Relaxed structures from a DFT study of As on O's site in HfZrO4 (P21)

They can include metastable forms and reference structures, such as a clean host or a free molecule. Learned potentials proposed many of the starting structures, and made any amorphous part.

A periodic cell (AsHf16O63Zr16, charge +1), relaxed in r2SCAN:
96
Lattice="-0.0046 0 10.5321 10.0993 0 5.2652 -0.0023 10.1551 5.266" pbc="T T T"
O 2.016 0.763 2.143
Zr 1.222 2.955 2.29
Zr 3.908 0.019 2.852
O 2.939 3.24 3.345
As 0.624 0.864 3.461
O 5.278 1.298 3.865
O 0.132 6.34 3.913
O 0.155 3.83 4.035
O 7.894 0.742 4.543
O 2.786 5.897 4.546
O 3.065 0.593 4.717
Hf 3.863 2.528 5.119
Hf 6.199 0.074 5.429
Hf 1.141 5.087 5.446
O 2.195 3.307 5.932
O 7.21 3.288 5.944
O 2.24 8.434 6.053
O 10.055 1.422 6.227
O 4.855 1.321 6.515
O 4.832 6.382 6.486
O 4.848 3.85 6.643
O 7.169 0.832 7.131
O 2.211 0.703 7.249
O 2.132 5.802 7.18
O 7.203 5.851 7.157
Zr 1.173 2.541 7.684
Zr 6.219 2.616 7.711
Zr 6.231 7.648 7.743
Zr 1.17 7.621 7.788
Zr 3.84 5.097 8.046
Zr 3.919 0.037 8.111
Zr 8.867 5.13 8.069
O 2.914 3.226 8.543
O 7.906 3.329 8.616
O 7.92 8.343 8.67
O 2.871 8.37 8.662
O 0.154 1.236 8.974
O 0.153 6.268 9.105
O 5.219 6.371 9.138
O 5.278 1.301 9.165
O 0.209 3.781 9.267
O 5.23 3.85 9.304
O 5.281 8.906 9.324
O 0.147 8.646 9.501
O 7.968 0.733 9.738
O 2.837 5.854 9.802
O 7.844 5.886 9.839
O 2.867 0.761 9.904
Hf 3.902 2.568 10.332
Hf 3.9 7.623 10.338
Hf 8.859 2.577 10.353
Hf 8.918 7.643 10.391
Hf 1.132 5.131 10.604
Hf 1.151 0.028 10.653
Hf 6.247 0.046 10.723
Hf 6.188 5.1 10.685
Hf 1.317 9.946 10.89
O 2.219 3.34 11.08
O 7.223 3.305 11.196
O 2.243 8.151 11.343
O 7.357 8.537 11.409
O 9.971 1.239 11.556
O 4.799 6.359 11.749
O 9.875 6.359 11.749
O 4.815 1.29 11.764
O 4.853 3.832 11.913
O 9.879 3.801 11.893
O 4.866 8.915 11.922
O 9.955 8.886 11.947
O 7.24 0.807 12.394
O 7.151 5.796 12.439
O 2.052 5.558 12.518
Zr 6.202 2.587 12.995
Zr 6.117 7.577 13.006
Zr 1.212 7.537 13.118
Zr 8.577 9.838 13.178
Zr 8.88 5.079 13.303
Zr 3.856 5.073 13.361
O 7.919 3.257 13.818
O 2.908 8.363 13.918
O 7.836 8.127 13.96
O 5.203 6.355 14.432
O 5.23 3.828 14.589
O 5.262 8.911 14.619
O 0.197 8.868 14.665
O 7.904 5.73 15.118
Hf 8.898 2.564 15.572
Hf 8.884 7.528 15.711
Hf 3.855 7.662 15.674
Hf 6.194 5.081 15.964
O 7.304 8.463 16.575
O 9.931 6.378 17.036
O 9.795 3.936 17.083
O 4.897 8.925 17.219
O 10.008 8.852 17.363
Zr 8.888 10.144 18.56

A periodic cell (AsHf16O63Zr16, charge +3), relaxed in r2SCAN:
96
Lattice="-0.0046 0 10.5321 10.0993 0 5.2652 -0.0023 10.1551 5.266" pbc="T T T"
O 2.124 0.71 1.924
Zr 1.276 2.597 2.261
O 2.957 3.214 3.277
O 0.344 3.813 3.826
O 5.168 1.258 3.863
O 0.171 6.319 3.894
O 7.888 0.721 4.515
O 2.73 0.79 4.523
O 2.808 5.843 4.55
Hf 3.816 2.549 5.079
Hf 6.214 0.026 5.416
Hf 1.16 5.029 5.427
O 7.206 3.271 5.832
O 2.162 3.264 5.952
O 2.281 8.403 5.994
O 9.918 1.23 6.368
O 4.828 1.292 6.446
O 4.867 6.383 6.471
O 4.822 3.845 6.591
O 7.175 0.803 7.132
O 2.16 5.806 7.148
O 2.265 0.696 7.216
O 7.197 5.783 7.168
Zr 6.148 2.587 7.634
Zr 1.246 7.625 7.708
Zr 6.232 7.628 7.72
Zr 1.319 2.496 7.788
Zr 3.88 5.133 8.036
Zr 8.947 5.135 7.991
Zr 3.829 10.142 8.048
O 7.954 3.256 8.435
O 2.945 3.282 8.581
O 7.938 8.27 8.67
O 2.886 8.361 8.656
O 0.177 1.246 9.081
O 5.266 1.305 9.129
O 5.24 6.377 9.127
O 5.25 3.861 9.23
O 0.227 6.455 9.166
As 9.192 2.253 9.267
O 0.154 3.836 9.306
O 5.27 8.894 9.32
O 0.155 9.12 9.332
O 7.918 0.638 9.709
O 2.868 0.789 9.814
O 2.861 5.83 9.803
O 7.895 5.788 9.813
Hf 3.934 2.574 10.314
Hf 3.931 7.602 10.349
Hf 8.93 7.554 10.397
Hf 1.151 5.106 10.645
Hf 6.244 0.027 10.686
Hf 6.199 5.101 10.654
Hf 1.315 9.98 10.823
O 6.906 3.229 11.122
O 2.175 3.272 11.118
O 2.253 8.266 11.287
O 7.382 8.502 11.351
Hf 8.553 2.401 11.709
O 4.861 6.371 11.743
O 10.041 1.088 11.756
O 4.845 1.291 11.751
O 9.901 6.307 11.758
O 4.712 3.868 11.881
O 9.995 8.818 11.91
O 4.911 8.893 11.92
O 9.965 3.808 12.036
O 7.334 0.87 12.408
O 2.113 5.711 12.443
O 7.213 5.77 12.415
Zr 5.946 2.616 13.044
Zr 6.216 7.583 12.996
Zr 1.24 7.531 13.075
Zr 8.76 9.964 13.116
Zr 3.83 5.127 13.339
Zr 8.943 5.207 13.377
Zr 3.943 10.151 13.352
O 7.934 3.202 13.623
O 7.969 8.195 13.877
O 2.934 8.327 13.889
O 5.234 6.358 14.409
O 5.216 3.848 14.566
O 0.207 8.84 14.638
O 5.304 8.899 14.605
O 7.926 5.822 15.104
Hf 8.924 2.515 15.593
Hf 3.904 7.631 15.635
Hf 8.965 7.684 15.658
Hf 6.23 5.101 15.947
Hf 1.213 10.148 15.942
O 7.325 8.454 16.559
O 9.894 6.337 16.996
O 9.874 3.798 17.1
O 4.907 8.922 17.197
O 9.992 8.776 17.274
Zr 8.959 9.994 18.682

A periodic cell (AsHf16O63Zr16, atomic moments summing to 0.7 μB), relaxed in r2SCAN:
96
Lattice="-0.0046 0 10.5321 10.0993 0 5.2652 -0.0023 10.1551 5.266" pbc="T T T"
O 2.227 0.816 1.904
Zr 1.252 2.898 2.274
Zr 3.861 0.036 2.814
O 2.946 3.252 3.343
As 0.47 1.031 3.629
O 5.258 1.295 3.857
O 0.143 6.355 3.909
O 0.159 3.861 4.034
O 7.894 0.747 4.56
O 2.804 5.873 4.555
O 3.028 0.587 4.694
Hf 3.855 2.52 5.108
Hf 6.193 0.059 5.414
Hf 1.144 5.089 5.444
O 2.187 3.297 5.932
O 7.218 3.282 5.952
O 2.22 8.389 6.024
O 10.011 1.39 6.278
O 4.849 1.311 6.496
O 4.834 6.371 6.481
O 4.85 3.839 6.646
O 7.154 0.81 7.143
O 2.196 0.713 7.238
O 2.129 5.789 7.189
O 7.198 5.831 7.17
Zr 1.165 2.55 7.706
Zr 6.219 2.608 7.718
Zr 6.23 7.65 7.747
Zr 1.168 7.627 7.785
Zr 3.84 5.092 8.047
Zr 3.913 0.032 8.091
Zr 8.875 5.123 8.079
O 2.917 3.229 8.537
O 7.897 3.334 8.631
O 2.881 8.354 8.637
O 7.932 8.332 8.659
O 0.182 1.257 9.044
O 5.26 1.296 9.135
O 0.152 6.275 9.108
O 5.219 6.358 9.135
O 0.206 3.796 9.272
O 5.227 3.84 9.313
O 5.295 8.887 9.328
O 0.16 8.667 9.471
O 2.88 0.748 9.834
O 7.879 0.729 9.786
O 2.837 5.856 9.802
O 7.854 5.881 9.847
Hf 3.904 2.545 10.327
Hf 3.899 7.629 10.33
Hf 8.88 2.558 10.362
Hf 8.928 7.655 10.386
Hf 1.136 5.138 10.612
Hf 6.23 0.028 10.731
Hf 1.187 0.051 10.698
Hf 6.198 5.088 10.689
Hf 1.275 9.972 10.903
O 2.217 3.343 11.053
O 7.217 3.295 11.207
O 2.232 8.172 11.321
O 7.342 8.51 11.38
O 9.903 1.242 11.706
O 4.867 1.301 11.728
O 4.812 6.361 11.741
O 9.873 6.364 11.749
O 4.847 3.83 11.92
O 9.886 3.809 11.893
O 4.865 8.908 11.912
O 9.954 8.898 11.958
O 7.217 0.751 12.442
O 7.153 5.789 12.449
O 2.071 5.588 12.507
Zr 6.211 2.568 12.993
Zr 6.137 7.59 12.998
Zr 1.207 7.551 13.104
Zr 8.618 9.899 13.211
Zr 8.911 0.012 13.329
Zr 8.881 5.077 13.305
Zr 3.87 5.08 13.359
O 7.933 3.245 13.824
O 7.855 8.154 13.946
O 2.916 8.337 13.898
O 5.217 6.356 14.427
O 5.24 3.824 14.592
O 5.257 8.906 14.606
O 0.206 8.886 14.661
O 7.906 5.736 15.119
Hf 8.912 2.563 15.591
Hf 8.892 7.542 15.697
Hf 3.859 7.652 15.666
Hf 6.197 5.078 15.969
O 7.276 8.415 16.556
O 9.927 6.376 17.03
O 9.813 3.924 17.092
O 4.87 8.909 17.216
O 9.979 8.848 17.343

A periodic cell (AsHf16O63Zr16, charge +2, atomic moments summing to 0.8 μB), relaxed in r2SCAN:
96
Lattice="-0.0046 0 10.5321 10.0993 0 5.2652 -0.0023 10.1551 5.266" pbc="T T T"
O 0 1.462 0.969
O 1.971 0.658 2.187
Zr 1.208 2.9 2.26
Zr 3.929 0.002 2.851
O 2.919 3.2 3.33
As 0.576 0.718 3.444
O 5.275 1.297 3.874
O 0.13 6.306 3.908
O 0.169 3.744 4.026
O 7.899 0.757 4.549
O 2.784 5.874 4.545
O 3.042 0.588 4.713
Hf 3.862 2.537 5.121
Hf 6.186 0.082 5.42
Hf 1.131 5.058 5.435
O 2.183 3.285 5.937
O 7.218 3.3 5.952
O 2.24 8.42 6.016
O 4.837 1.321 6.518
O 4.84 6.38 6.482
O 4.84 3.852 6.64
O 7.147 0.852 7.117
O 2.128 5.784 7.168
O 7.189 5.827 7.179
O 2.224 0.725 7.302
Zr 1.163 2.575 7.704
Zr 6.206 2.63 7.71
Zr 1.21 7.613 7.723
Zr 6.232 7.636 7.744
Zr 3.942 0.031 8.127
Zr 3.844 5.098 8.052
Zr 8.854 5.106 8.072
O 2.908 3.238 8.567
O 7.908 3.305 8.627
O 2.898 8.338 8.633
O 7.915 8.353 8.675
O 0.152 1.25 8.99
O 0.167 6.367 9.127
O 5.22 6.372 9.146
O 5.287 1.302 9.179
O 0.204 3.827 9.271
O 5.231 3.852 9.303
O 5.28 8.907 9.322
O 0.199 8.818 9.411
O 7.985 0.702 9.726
O 2.839 5.852 9.806
O 7.844 5.881 9.843
O 2.876 0.758 9.929
Hf 3.909 2.569 10.338
Hf 3.894 7.622 10.337
Hf 8.827 2.555 10.383
Hf 8.919 7.633 10.377
Hf 1.147 0.021 10.627
Hf 1.128 5.163 10.612
Hf 6.249 0.042 10.729
Hf 6.184 5.102 10.687
Hf 1.364 9.999 10.975
O 2.219 3.35 11.112
O 7.202 3.298 11.201
O 2.23 8.168 11.334
O 7.375 8.559 11.425
O 9.982 1.253 11.588
O 9.882 6.364 11.746
O 4.811 1.287 11.78
O 4.794 6.356 11.753
O 4.848 3.83 11.915
O 9.86 3.815 11.899
O 4.874 8.914 11.92
O 9.956 8.899 11.912
O 7.253 0.82 12.388
O 7.154 5.799 12.438
O 2.046 5.576 12.514
Zr 6.201 2.596 13.006
Zr 6.105 7.559 13.007
Zr 1.209 7.527 13.114
Zr 8.508 9.799 13.11
Zr 8.885 5.123 13.321
Zr 3.842 5.059 13.36
O 7.914 3.294 13.831
O 2.917 8.352 13.904
O 7.847 8.11 13.959
O 5.198 6.345 14.426
O 5.218 3.827 14.592
O 0.202 8.857 14.634
O 5.276 8.904 14.617
O 7.922 5.77 15.142
Hf 8.895 2.58 15.568
Hf 3.865 7.644 15.66
Hf 8.921 7.594 15.707
Hf 6.206 5.086 15.96
O 7.313 8.452 16.574
O 9.912 6.392 17.031
O 9.811 3.941 17.09
O 4.906 8.921 17.212
O 9.997 8.858 17.326
Zr 8.885 10.149 18.565

A periodic cell (AsHf16O63Zr16, charge +5), relaxed in r2SCAN:
96
Lattice="-0.0046 0 10.5321 10.0993 0 5.2652 -0.0023 10.1551 5.266" pbc="T T T"
O 2.21 0.783 1.867
Zr 3.878 0.025 2.74
O 2.898 3.169 3.333
O 5.21 1.276 3.836
O 0.113 6.259 3.953
O 0.13 3.709 4.155
O 7.809 0.767 4.487
As 1.397 2.121 4.498
O 2.759 5.841 4.566
O 2.802 0.867 4.663
Hf 4.131 2.584 5.096
Hf 6.193 0.001 5.443
Hf 1.079 5.132 5.481
O 0.274 1.368 5.742
O 2.174 3.153 5.771
O 7.211 3.307 5.957
O 2.28 8.397 6.117
O 9.968 1.272 6.361
O 4.852 1.273 6.465
O 4.844 6.367 6.509
O 4.837 3.838 6.611
O 7.193 0.842 7.102
O 2.146 0.546 7.197
O 2.133 5.775 7.173
O 7.19 5.816 7.197
Zr 6.218 2.589 7.714
Zr 1.197 2.451 7.773
Zr 1.198 7.627 7.787
Zr 6.189 7.611 7.758
Zr 3.843 5.075 8.06
Zr 8.852 5.071 8.067
O 2.919 3.19 8.466
O 7.896 3.278 8.663
O 7.844 8.329 8.766
O 2.673 8.607 8.931
O 0.07 1.211 8.95
O 5.271 1.273 9.122
O 0.159 6.422 9.18
O 5.2 6.359 9.162
O 0.2 3.811 9.322
O 5.225 3.835 9.303
O 5.213 8.89 9.319
O 0.071 9.03 9.333
O 7.981 0.751 9.653
O 2.82 0.787 9.809
O 7.832 5.849 9.843
O 2.808 5.871 9.755
Hf 3.959 2.519 10.314
Hf 8.65 2.524 10.424
Hf 3.934 7.558 10.358
Hf 8.878 7.569 10.441
Hf 1.108 5.183 10.649
Hf 6.288 0.015 10.665
Hf 6.158 5.12 10.72
Hf 1.428 9.637 10.75
O 2.253 3.373 11.025
O 7.162 3.415 11.273
O 2.235 7.98 11.409
O 7.402 8.58 11.476
O 4.966 1.263 11.709
O 4.785 6.333 11.786
O 9.868 6.335 11.807
O 4.802 3.798 11.925
O 4.85 8.869 11.919
O 9.921 3.728 11.986
O 9.988 8.836 11.959
O 7.538 1.004 12.205
O 7.188 5.862 12.445
Zr 1.235 2.647 12.526
O 2.022 5.574 12.524
Zr 6.222 2.597 12.984
Zr 6.122 7.569 13.053
Zr 8.636 9.866 13.122
Zr 1.172 7.502 13.175
Zr 3.802 5.066 13.342
Zr 8.899 5.088 13.352
Zr 3.86 10.151 13.372
O 7.897 3.324 13.883
O 2.854 8.343 13.971
O 7.804 8.271 14.012
O 5.168 6.342 14.441
O 5.289 3.851 14.542
O 5.239 8.89 14.64
O 0.147 8.8 14.675
O 7.9 5.862 15.127
Hf 8.853 2.543 15.558
Hf 3.869 7.608 15.661
Hf 8.9 7.645 15.702
Hf 1.203 10.08 15.941
Hf 6.241 5.121 15.965
O 7.344 8.513 16.677
O 9.825 3.848 17.101
O 9.851 6.397 17.071
O 4.885 8.911 17.23
O 10.022 8.926 17.272
Zr 8.787 10.009 18.639

A periodic cell (AsHf16O63Zr16, charge +4, atomic moments summing to 0.7 μB), relaxed in r2SCAN:
96
Lattice="-0.0046 0 10.5321 10.0993 0 5.2652 -0.0023 10.1551 5.266" pbc="T T T"
O 2.146 0.732 1.901
Zr 1.32 2.605 2.243
O 2.941 3.244 3.293
O 5.162 1.261 3.861
O 0.268 3.757 3.896
O 0.182 6.304 3.895
O 7.884 0.732 4.513
O 2.719 0.807 4.504
O 2.813 5.841 4.558
Hf 3.813 2.557 5.08
Hf 6.211 0.037 5.412
Hf 1.163 5.018 5.428
O 7.218 3.27 5.857
O 2.165 3.264 5.961
O 2.296 8.418 5.999
O 9.922 1.235 6.38
O 4.819 1.29 6.442
O 4.877 6.385 6.481
O 4.814 3.846 6.584
O 7.172 0.813 7.135
O 2.166 5.808 7.144
O 2.251 0.68 7.204
O 7.206 5.788 7.177
Zr 6.114 2.579 7.626
Zr 1.268 7.609 7.705
Zr 6.235 7.628 7.727
Zr 1.331 2.489 7.783
Zr 3.882 5.134 8.041
Zr 8.954 5.132 8
Zr 3.832 10.14 8.047
O 7.935 3.236 8.47
O 2.95 3.282 8.582
O 7.929 8.282 8.7
O 2.88 8.374 8.668
O 0.168 1.241 9.066
O 5.261 1.298 9.125
O 5.241 6.38 9.135
As 9.132 2.156 9.159
O 5.26 3.861 9.223
O 0.229 6.466 9.175
O 0.149 3.836 9.318
O 5.275 8.895 9.325
O 0.108 9.139 9.308
O 7.921 0.727 9.709
O 2.864 0.795 9.799
O 2.86 5.835 9.799
O 7.895 5.796 9.814
Hf 3.943 2.572 10.305
Hf 8.952 7.543 10.385
Hf 3.927 7.603 10.35
Hf 1.151 5.114 10.647
Hf 1.22 -0.001 10.664
Hf 6.23 0.028 10.692
Hf 6.196 5.109 10.653
Hf 1.308 9.981 10.797
O 6.924 3.238 11.103
O 2.188 3.281 11.114
O 2.247 8.266 11.282
O 7.455 8.564 11.427
O 10.044 1.132 11.69
O 4.856 1.288 11.746
Hf 8.551 2.434 11.726
O 4.854 6.369 11.749
O 9.906 6.305 11.763
O 4.719 3.864 11.881
O 10.025 8.802 11.879
O 4.925 8.889 11.912
O 9.97 3.819 12.048
O 7.35 0.89 12.402
O 2.111 5.707 12.446
O 7.214 5.776 12.413
Zr 5.939 2.613 13.044
Zr 6.182 7.562 13.005
Zr 8.688 9.81 13.024
Zr 1.244 7.539 13.071
Zr 3.829 5.133 13.344
Zr 3.929 10.142 13.348
Zr 8.95 5.22 13.388
O 7.947 3.183 13.601
O 7.925 8.161 13.926
O 2.948 8.314 13.882
O 5.238 6.353 14.42
O 5.225 3.845 14.566
O 0.219 8.831 14.625
O 5.303 8.9 14.61
O 7.935 5.804 15.119
Hf 8.929 2.509 15.604
Hf 3.904 7.627 15.643
Hf 8.97 7.682 15.682
Hf 6.235 5.098 15.958
O 7.339 8.484 16.578
O 9.894 6.341 17.01
O 9.89 3.798 17.129
O 4.918 8.926 17.198
O 9.993 8.794 17.268
Zr 8.951 9.988 18.677

A periodic cell (AsHf16O63Zr16, charge -1), relaxed in r2SCAN:
96
Lattice="-0.0046 0 10.5321 10.0993 0 5.2652 -0.0023 10.1551 5.266" pbc="T T T"
O 2.173 0.522 1.869
Zr 1.244 2.393 2.242
Zr 3.889 0.025 2.841
O 3.078 3.105 3.226
O 0.113 1.049 3.738
O 5.282 1.264 3.881
O 0.176 6.441 3.906
As 0.471 3.633 4.177
O 7.898 0.731 4.533
O 2.826 0.775 4.554
O 2.901 5.85 4.554
Hf 3.859 2.578 5.093
Hf 1.137 0.016 5.389
Hf 6.213 0.023 5.425
Hf 1.259 5.401 5.601
O 7.253 3.269 5.948
O 2.13 8.199 5.916
O 2.403 3.464 6.135
O 9.938 1.231 6.343
O 4.831 1.283 6.452
O 4.827 6.36 6.461
O 4.933 3.835 6.693
O 2.158 0.744 7.141
O 7.197 0.731 7.149
O 7.165 5.785 7.206
O 2.17 5.878 7.357
Zr 1.203 2.609 7.715
Zr 6.236 2.556 7.709
Zr 6.223 7.599 7.74
Zr 1.156 7.699 7.812
Zr 3.844 0.042 8.033
Zr 3.875 5.056 8.072
Zr 8.949 5.072 8.073
O 7.869 3.23 8.632
O 2.882 8.367 8.639
O 7.903 8.373 8.595
O 2.916 3.245 8.66
O 0.192 1.282 9.07
O 5.227 1.282 9.134
O 5.202 6.357 9.131
O 0.19 6.344 9.173
O 0.222 3.811 9.345
O 5.257 3.829 9.34
O 5.231 8.89 9.334
O 0.163 8.819 9.358
O 7.816 0.609 9.777
O 2.861 0.743 9.826
O 7.864 5.896 9.811
O 2.861 5.818 9.879
Hf 8.889 7.651 10.341
Hf 8.7 2.347 10.407
Hf 3.922 2.561 10.353
Hf 3.85 7.617 10.372
Hf 1.155 5.095 10.703
Hf 6.22 5.118 10.7
O 2.246 3.321 11.209
O 2.178 8.379 11.227
O 7.239 8.391 11.249
O 7.214 3.34 11.265
O 9.908 1.285 11.709
O 4.848 6.367 11.736
O 4.837 1.284 11.762
O 9.828 6.453 11.817
O 4.878 3.84 11.913
O 4.843 8.9 11.926
O 9.928 8.907 11.905
O 9.987 3.908 12.078
O 7.241 0.799 12.368
O 2.156 5.825 12.465
O 7.183 5.789 12.46
Zr 6.201 2.586 13.025
Zr 1.163 7.649 12.987
Zr 6.201 7.619 12.996
Zr 8.909 0.047 13.311
Zr 3.835 5.049 13.32
Zr 8.916 5.111 13.339
Zr 8.866 10.083 13.268
O 7.938 3.248 13.863
O 7.94 8.243 13.863
O 2.855 8.381 13.881
O 5.231 6.355 14.391
O 5.263 3.832 14.615
O 0.151 8.917 14.558
O 5.235 8.898 14.573
O 7.908 5.797 15.139
Hf 8.929 2.555 15.595
Hf 3.889 7.623 15.605
Hf 8.893 7.599 15.652
Hf 1.182 10.095 15.888
Hf 6.222 5.086 15.988
Hf 6.149 10.133 15.981
O 7.202 8.349 16.498
O 9.896 6.358 17.031
O 9.875 3.788 17.108
O 4.826 8.892 17.198
O 9.884 8.901 17.188

A periodic cell (AsHf16O63Zr16, charge +1), relaxed in r2SCAN:
96
Lattice="-0.0046 0 10.5321 10.0993 0 5.2652 -0.0023 10.1551 5.266" pbc="T T T"
O 2.189 0.501 1.839
Zr 1.312 2.354 2.278
Zr 3.89 0.015 2.829
O 0.092 1.024 3.715
O 5.266 1.287 3.866
O 0.157 6.376 3.905
O 2.818 0.785 4.516
As 0.6 3.379 4.481
O 2.893 5.823 4.557
Hf 3.913 2.551 5.035
Hf 1.152 0.005 5.392
Hf 6.216 0.029 5.428
Hf 1.204 5.482 5.601
O 2.065 3.328 5.736
O 2.113 8.172 5.904
O 7.266 3.349 6.009
O 9.975 1.234 6.321
O 4.867 1.309 6.447
O 4.861 6.373 6.48
O 4.813 3.825 6.631
O 0.072 4.043 6.964
O 2.182 0.777 7.114
O 7.247 0.822 7.101
O 7.184 5.779 7.239
O 2.216 5.887 7.306
Zr 6.244 2.589 7.7
Zr 1.166 2.573 7.815
Zr 6.211 7.635 7.752
Zr 1.157 7.689 7.829
Zr 3.84 0.042 8.019
Zr 3.898 5.122 8.097
Zr 8.868 5.107 8.082
O 2.914 3.277 8.548
O 2.894 8.359 8.642
O 7.892 8.389 8.603
O 8.014 3.215 8.698
O 0.172 1.254 9.07
O 5.235 1.289 9.108
O 0.205 6.319 9.19
O 5.224 6.384 9.16
O 5.292 3.837 9.299
O 5.239 8.91 9.324
O 0.176 8.808 9.356
O 0.161 3.773 9.494
O 7.766 0.5 9.704
O 2.849 0.782 9.791
O 7.872 5.896 9.83
O 2.862 5.813 9.886
Hf 3.927 2.565 10.319
Hf 3.853 7.632 10.384
Hf 8.88 7.666 10.356
Hf 8.554 2.154 10.475
Hf 1.161 5.081 10.748
Hf 6.217 5.139 10.718
O 2.256 3.291 11.183
O 2.181 8.387 11.243
O 7.241 3.389 11.278
O 7.26 8.44 11.271
O 4.843 1.294 11.744
O 9.926 1.289 11.734
O 4.839 6.383 11.753
O 9.801 6.487 11.834
O 4.88 3.851 11.885
O 4.853 8.918 11.917
O 9.948 8.91 11.891
O 7.331 0.909 12.227
O 2.15 5.821 12.48
O 7.174 5.798 12.47
Zr 6.211 2.616 12.999
Zr 1.153 7.638 12.986
Zr 6.205 7.619 13.004
Zr 8.868 10.063 13.223
Zr 8.903 0.035 13.302
Zr 3.843 5.069 13.305
Zr 8.898 5.115 13.386
O 3.082 3.123 13.729
O 7.957 8.213 13.848
O 7.941 3.251 13.881
O 2.836 8.392 13.886
O 5.222 6.354 14.398
O 0.145 8.89 14.546
O 5.285 3.834 14.594
O 5.212 8.885 14.564
O 7.866 0.757 15.021
O 7.885 5.823 15.161
Hf 3.864 7.601 15.601
Hf 8.892 2.523 15.655
Hf 8.893 7.611 15.652
Hf 1.193 10.078 15.873
Hf 6.197 5.112 15.969
Hf 6.097 10.1 15.962
O 7.198 8.36 16.52
O 9.865 6.347 17.043
O 4.814 8.893 17.191
O 9.887 8.904 17.182
O 9.963 3.779 17.35

A periodic cell (AsHf16O63Zr16, charge +3), relaxed in r2SCAN:
96
Lattice="-0.0046 0 10.5321 10.0993 0 5.2652 -0.0023 10.1551 5.266" pbc="T T T"
O 2.143 0.592 1.878
Zr 1.173 2.378 2.312
Zr 3.886 0.003 2.798
O 2.628 3.366 3.529
O 0.139 1.258 3.825
O 0.163 6.313 3.818
O 5.235 1.309 3.883
O 2.898 0.676 4.524
O 7.87 0.749 4.54
As 1.112 3.768 4.846
Hf 3.972 2.483 5.086
Hf 6.206 0.028 5.435
Hf 1.19 0.053 5.459
Hf 1.426 6.202 5.458
O 2.065 2.69 5.913
O 2.158 8.105 5.894
O 7.235 3.314 5.986
O 9.899 1.259 6.39
O 4.852 1.289 6.495
O 4.862 6.37 6.456
O 4.805 3.807 6.617
O 7.209 0.767 7.176
O 7.176 5.808 7.151
O 2.082 0.56 7.278
O 2.112 5.773 7.277
Zr 6.241 2.577 7.742
Zr 6.177 7.645 7.714
Zr 1.112 2.488 7.825
Zr 8.82 5.132 7.988
Zr 1.118 7.718 7.962
Zr 3.856 0.007 8.054
Zr 3.85 5.094 8.071
O 2.869 3.222 8.564
O 2.925 8.309 8.576
O 7.898 8.316 8.577
O 8.048 3.272 8.653
O 0.154 1.215 9.138
O 5.229 1.302 9.139
O 5.221 6.364 9.129
O 0.182 6.344 9.176
O 5.245 3.828 9.288
O 5.255 8.915 9.294
O 0.163 3.794 9.355
O 0.169 8.919 9.395
O 7.861 0.685 9.815
O 7.868 5.837 9.795
O 2.861 0.7 9.851
O 2.855 5.802 9.855
Hf 3.879 2.533 10.324
Hf 8.79 7.624 10.327
Hf 8.773 2.393 10.433
Hf 3.884 7.632 10.352
Hf 6.18 0.038 10.707
Hf 1.173 5.064 10.722
Hf 6.194 5.093 10.686
O 2.204 3.238 11.233
O 7.158 3.268 11.204
O 2.179 8.353 11.183
O 7.248 8.436 11.237
O 4.86 6.378 11.73
O 9.857 1.214 11.76
O 4.816 1.3 11.761
O 9.793 6.489 11.818
O 9.889 3.723 11.874
O 4.804 3.825 11.912
O 4.853 8.901 11.896
O 9.993 8.944 11.979
O 7.198 0.758 12.417
O 2.159 5.811 12.45
O 7.198 5.772 12.417
Zr 1.185 7.663 12.897
Zr 6.209 2.584 12.981
Zr 6.266 7.651 12.967
Zr 8.924 5.099 13.304
Zr 3.902 5.165 13.267
Zr 8.891 10.148 13.296
O 7.988 8.288 13.842
O 7.924 3.251 13.853
O 2.907 8.305 13.88
O 5.335 6.397 14.375
O 5.179 3.834 14.535
O 5.319 8.945 14.515
O 0.155 8.816 14.605
O 7.902 5.788 15.085
O 3.088 5.886 15.052
Hf 8.864 2.535 15.609
Hf 4.064 7.688 15.555
Hf 8.874 7.615 15.65
Hf 6.196 5.088 15.922
Hf 1.139 10.098 15.903
O 7.194 8.365 16.483
O 9.884 6.339 16.991
O 4.828 8.916 17.141
O 9.878 8.869 17.188
O 9.945 3.799 17.297
Zr 8.871 10.137 18.572
